Relaxed structures: Fddd Ag2SO4(111) on I41/amd ZrSiO4(110)

2 cells of Ag2SO4(111) on 3 of ZrSiO4(110), with [1-10] along [001]; the film is strained by +3.3% and +2.5% in the plane and −4.9% along its normal. The learned potential PET-MAD placed the film on the substrate, for up to three pairs of terminations. DFT then relaxed up to 6 Å on each side of the interface, with the rest of the substrate held and the rest of the film rigid, and the same atoms of each slab alone.

The interface (32 Ag, 160 O, 16 S, 24 Si and 24 Zr atoms), relaxed in r2SCAN+rVV10:
256
Lattice="3.233 5.0422 0 -13.4123 5.0422 0 0 0 50.4" pbc="T T F"
O -1.353 1.093 7.236
O -6.497 3.938 7.221
O -0.949 3.938 7.221
O -9.217 6.136 7.236
O -3.668 6.136 7.236
O -8.813 8.98 7.221
Si -1.158 2.52 8.024
Si -9.021 7.562 8.024
Si -3.473 7.562 8.024
Zr -10.641 5.04 8.267
Zr -5.092 5.04 8.267
Zr 0.456 5.04 8.267
O -2.511 2.237 8.966
O -5.364 2.816 8.981
O 0.185 2.816 8.981
O -10.375 7.279 8.966
O -4.826 7.279 8.966
O -7.679 7.858 8.981
O -9.194 4.628 9.676
O -3.645 4.628 9.676
O 1.903 4.628 9.676
O -12.091 5.46 9.667
O -6.543 5.46 9.667
O -0.994 5.46 9.667
Si -0.001 0.001 10.523
Zr -3.932 2.522 10.495
Zr 1.616 2.522 10.495
Si -7.865 5.043 10.523
Si -2.317 5.043 10.523
Zr -6.248 7.564 10.495
O -0.136 1.362 11.383
O -7.724 3.679 11.378
O -2.176 3.679 11.378
O -8 6.404 11.383
O -2.451 6.404 11.383
O -10.04 8.722 11.378
O -2.912 1.364 11.976
O -4.95 3.677 11.978
O 0.598 3.677 11.978
O -10.776 6.407 11.976
O -5.228 6.407 11.976
O -7.266 8.719 11.978
Zr -6.706 2.521 12.843
Zr -1.158 2.521 12.843
Si -10.638 5.042 12.843
Si -5.09 5.042 12.843
Si 0.459 5.042 12.843
Zr -9.022 7.563 12.843
O -11.942 4.604 13.705
O -6.394 4.604 13.705
O -0.846 4.604 13.705
O -9.334 5.481 13.705
O -3.785 5.481 13.705
O 1.763 5.481 13.705
O -5.236 2.083 14.318
O 0.312 2.083 14.318
O -2.628 2.959 14.318
O -7.552 7.125 14.318
O -10.492 8.002 14.318
O -4.943 8.002 14.318
Zr 0 0 15.179
Si -3.932 2.521 15.179
Si 1.616 2.521 15.179
Zr -7.864 5.042 15.179
Zr -2.316 5.042 15.179
Si -6.247 7.563 15.179
O -9.626 3.889 16.04
O -4.078 3.889 16.04
O 1.471 3.889 16.04
O -11.65 6.195 16.04
O -6.102 6.195 16.04
O -0.553 6.195 16.04
O -1.012 1.153 16.653
O -6.852 3.889 16.653
O -1.304 3.889 16.653
O -8.876 6.195 16.653
O -3.327 6.195 16.653
O -9.168 8.932 16.653
Si -6.706 2.521 17.514
Si -1.158 2.521 17.514
Zr -10.638 5.042 17.514
Zr -5.09 5.042 17.514
Zr 0.459 5.042 17.514
Si -9.022 7.563 17.514
O -2.462 2.083 18.376
O -5.402 2.959 18.376
O 0.147 2.959 18.376
O -10.326 7.125 18.376
O -4.777 7.125 18.376
O -7.717 8.002 18.376
O -9.168 4.604 18.988
O -3.62 4.604 18.988
O 1.929 4.604 18.988
O -12.108 5.481 18.988
O -6.56 5.481 18.988
O -1.011 5.481 18.988
Si 0 0 19.85
Zr -3.932 2.521 19.85
Zr 1.616 2.521 19.85
Si -7.864 5.042 19.85
Si -2.316 5.042 19.85
Zr -6.247 7.563 19.85
O -0.146 1.371 20.7
O -7.715 3.673 20.706
O -2.171 3.674 20.706
O -8.001 6.407 20.712
O -2.463 6.407 20.718
O -10.039 8.718 20.713
O -2.926 1.364 21.327
O -4.938 3.687 21.32
O 0.606 3.679 21.339
O -10.794 6.409 21.344
O -5.229 6.408 21.323
O -7.253 8.72 21.331
Zr -6.711 2.534 22.186
Zr -1.151 2.518 22.175
Si -10.637 5.039 22.204
Si -5.091 5.046 22.181
Si 0.448 5.045 22.201
Zr -9.013 7.559 22.186
O -11.96 4.596 23.046
O -6.416 4.609 23.019
O -0.873 4.618 23.048
O -9.313 5.473 23.043
O 1.77 5.483 23.041
O -3.787 5.482 23.063
O 0.304 2.051 23.631
O -5.229 2.187 23.662
O -2.57 2.925 23.663
O -7.619 7.19 23.709
O -10.399 7.937 23.73
O -4.944 7.955 23.655
Zr -7.823 5.02 24.488
Zr 3.21 5.03 24.501
Zr -2.346 5.104 24.491
Si -11.772 7.488 24.514
Si -3.879 2.504 24.554
Si -6.27 7.58 24.575
O 1.453 3.888 25.216
O -11.747 6.104 25.35
O -0.669 6.118 25.344
O -6.256 6.157 25.347
O -9.491 3.96 25.372
O -3.763 3.83 25.505
O -3.387 6.439 25.987
O -6.876 3.779 26.084
O -0.875 1.262 26.386
Ag -0.203 3.576 26.53
O -9.92 9.286 26.759
S -3.601 7.582 26.903
Ag -10.653 4.757 27.094
Ag -5.098 5.076 27.108
O -8.12 6.598 27.348
S -0.477 0.288 27.463
Ag -3.404 1.888 27.474
O -1.67 4.755 27.606
O -4.818 7.42 27.703
O -5.667 2.646 27.832
O 1.485 4.875 28.108
O 0.371 0.858 28.513
O -10.146 6.398 28.707
S -8.678 6.647 28.682
Ag 1.41 2.824 28.995
O -3.554 4.147 28.992
S -2.103 4.396 28.974
O -1.372 3.168 29.435
Ag -6.21 4.191 29.418
O -8.417 7.955 29.369
O -8.06 5.553 29.557
Ag -9.647 3.833 29.782
O -1.757 5.53 29.88
Ag -2.893 1.416 30.139
Ag -10.073 9.31 30.592
Ag -3.569 6.763 30.661
O 1.452 2.556 31.367
O -4.572 2.706 31.379
O -5.254 5.076 31.354
O -11.278 5.227 31.379
O -1.394 0.773 31.82
O -8.1 3.294 31.82
Ag -0.83 3.364 31.845
Ag -7.536 5.885 31.845
S -4.466 4.016 32.069
O -3.043 4.435 32.117
S -11.173 6.538 32.069
O -9.749 6.956 32.117
O -0.137 5.248 33.144
O -6.843 7.769 33.144
S 1.288 5.662 33.192
S -5.418 8.183 33.192
O -5.019 3.864 33.44
Ag -2.348 6.315 33.422
O -11.725 6.385 33.44
Ag -9.054 8.836 33.422
O -1.845 1.932 33.878
O -8.551 4.454 33.878
O 2.079 4.626 33.913
O -4.628 7.147 33.913
Ag 0.242 2.902 34.563
Ag -6.465 5.423 34.563
Ag -3.455 3.182 35.136
Ag -10.161 5.703 35.136
O -1.376 4.144 35.817
O -2.057 6.497 35.789
O -8.082 6.665 35.817
O -8.763 9.018 35.789
O -4.903 4.732 36.257
Ag 2.367 4.802 36.282
O -11.609 7.253 36.257
Ag -4.339 7.323 36.282
S -1.27 5.455 36.507
S -7.976 7.976 36.507
O 0.154 5.873 36.555
O -6.553 8.394 36.555
O -0.173 1.644 37.581
S 1.252 2.058 37.629
O -6.88 4.165 37.581
S -5.454 4.579 37.629
Ag -2.384 2.711 37.86
Ag -9.091 5.232 37.86
O -1.822 5.302 37.878
O -8.528 7.823 37.878
O 1.352 3.37 38.316
O -5.354 5.892 38.316
O -4.664 3.543 38.351
O -11.37 6.064 38.351
Ag -3.238 6.797 39.117
Ag -9.944 9.318 39.117
Ag -0.288 4.733 39.602
Ag -6.994 7.254 39.602
O -1.385 0.638 40.094
O -8.091 3.159 40.094
O -2.062 2.965 40.286
O -8.768 5.486 40.286
Ag -4.398 3.903 40.647
Ag -11.104 6.424 40.647
S -1.306 1.854 40.949
S -8.012 4.375 40.949
O -1.716 6.304 40.934
O -8.422 8.825 40.934
O 0.111 2.279 41.1
O -6.596 4.8 41.1
Ag 0.666 4.287 42.244
O -3.77 5.774 42.152
Ag -6.041 6.808 42.244
O -10.476 8.295 42.152
O -1.9 1.541 42.272
O -8.606 4.062 42.272
S -2.306 6.045 42.289
S -9.012 8.566 42.289
O -1.668 4.819 42.873
O -8.374 7.34 42.873
Ag -3.349 3.236 43.115
Ag -10.055 5.757 43.115
O -5.315 2.175 43.154
O -12.022 4.696 43.154

The strained slab of Fddd Ag2SO4(111) alone (32 Ag, 64 O and 16 S atoms), relaxed in r2SCAN+rVV10:
112
Lattice="3.233 5.0422 0 -13.4123 5.0422 0 0 0 30.24" pbc="T T F"
O 2.011 3.828 6.837
O -4.695 6.35 6.836
Ag 0.053 2.748 6.876
Ag -6.652 5.268 6.876
O -1.639 1.177 7.173
O -8.345 3.699 7.174
O -1.377 4.461 7.723
S 2.221 4.978 7.735
O -8.084 6.981 7.722
S -4.485 7.5 7.735
Ag -3.963 1.74 7.759
Ag -10.67 4.261 7.759
O -6.251 2.724 7.889
O -12.958 5.246 7.889
O -3.415 3.779 8.88
O -10.122 6.3 8.881
S -1.993 4.176 9.042
S -8.699 6.697 9.042
O 1.623 4.688 9.078
O -5.083 7.209 9.078
Ag 1.025 2.035 9.376
Ag -5.681 4.555 9.376
O -1.262 3.057 9.726
O -7.967 5.578 9.726
O -1.893 5.405 9.88
O -8.6 7.926 9.88
Ag -2.977 1.284 10.377
Ag -9.684 3.805 10.378
Ag -3.474 6.845 10.873
Ag -10.18 9.366 10.873
O 1.44 2.549 11.623
O -5.266 5.071 11.623
O -4.583 2.715 11.656
O -11.289 5.236 11.656
O -1.404 0.782 12.097
O -8.111 3.303 12.097
Ag -0.84 3.373 12.122
Ag -7.546 5.894 12.122
S -4.477 4.026 12.347
S -11.183 6.547 12.347
O -3.054 4.444 12.395
O -9.76 6.965 12.395
O -0.148 5.258 13.421
O -6.854 7.779 13.421
S 1.278 5.672 13.469
S -5.428 8.193 13.469
O -5.03 3.873 13.718
Ag -2.359 6.325 13.7
O -11.736 6.394 13.718
Ag -9.065 8.846 13.7
O -1.856 1.942 14.156
O -8.562 4.463 14.156
O 2.068 4.635 14.191
O -4.638 7.156 14.191
Ag 0.231 2.912 14.84
Ag -6.475 5.433 14.84
Ag -3.465 3.191 15.413
Ag -10.172 5.712 15.413
O -1.386 4.153 16.094
O -2.068 6.506 16.067
O -8.092 6.674 16.094
O -8.774 9.027 16.067
O -4.914 4.741 16.535
O -11.62 7.262 16.535
Ag 2.357 4.811 16.56
Ag -4.35 7.332 16.56
S -1.281 5.464 16.784
O 0.143 5.882 16.832
S -7.987 7.985 16.784
O -6.563 8.403 16.832
O -0.184 1.654 17.859
S 1.241 2.067 17.907
O -6.89 4.175 17.859
S -5.465 4.589 17.907
Ag -2.395 2.72 18.138
Ag -9.101 5.242 18.138
O -1.833 5.311 18.155
O -8.539 7.832 18.155
O 1.341 3.38 18.593
O -4.675 3.552 18.628
O -5.365 5.901 18.593
O -11.381 6.073 18.628
Ag -3.249 6.806 19.394
Ag -9.955 9.327 19.394
Ag -0.299 4.742 19.879
Ag -7.005 7.264 19.879
O -1.396 0.647 20.371
O -8.102 3.168 20.371
O -2.072 2.974 20.564
O -8.778 5.495 20.564
Ag -4.408 3.912 20.924
Ag -11.114 6.433 20.924
S -1.317 1.863 21.226
S -8.023 4.384 21.226
O -1.727 6.314 21.211
O -8.433 8.835 21.211
O 0.1 2.288 21.378
O -6.606 4.809 21.378
O -3.781 5.784 22.429
O -10.487 8.305 22.429
O -1.911 1.55 22.549
O -8.617 4.071 22.549
Ag 0.655 4.296 22.522
Ag -6.051 6.817 22.522
S -2.317 6.054 22.567
S -9.023 8.576 22.567
O -1.678 4.828 23.15
O -8.385 7.349 23.15
O -5.326 2.185 23.432
Ag -3.359 3.245 23.393
O -12.032 4.706 23.432
Ag -10.066 5.766 23.393
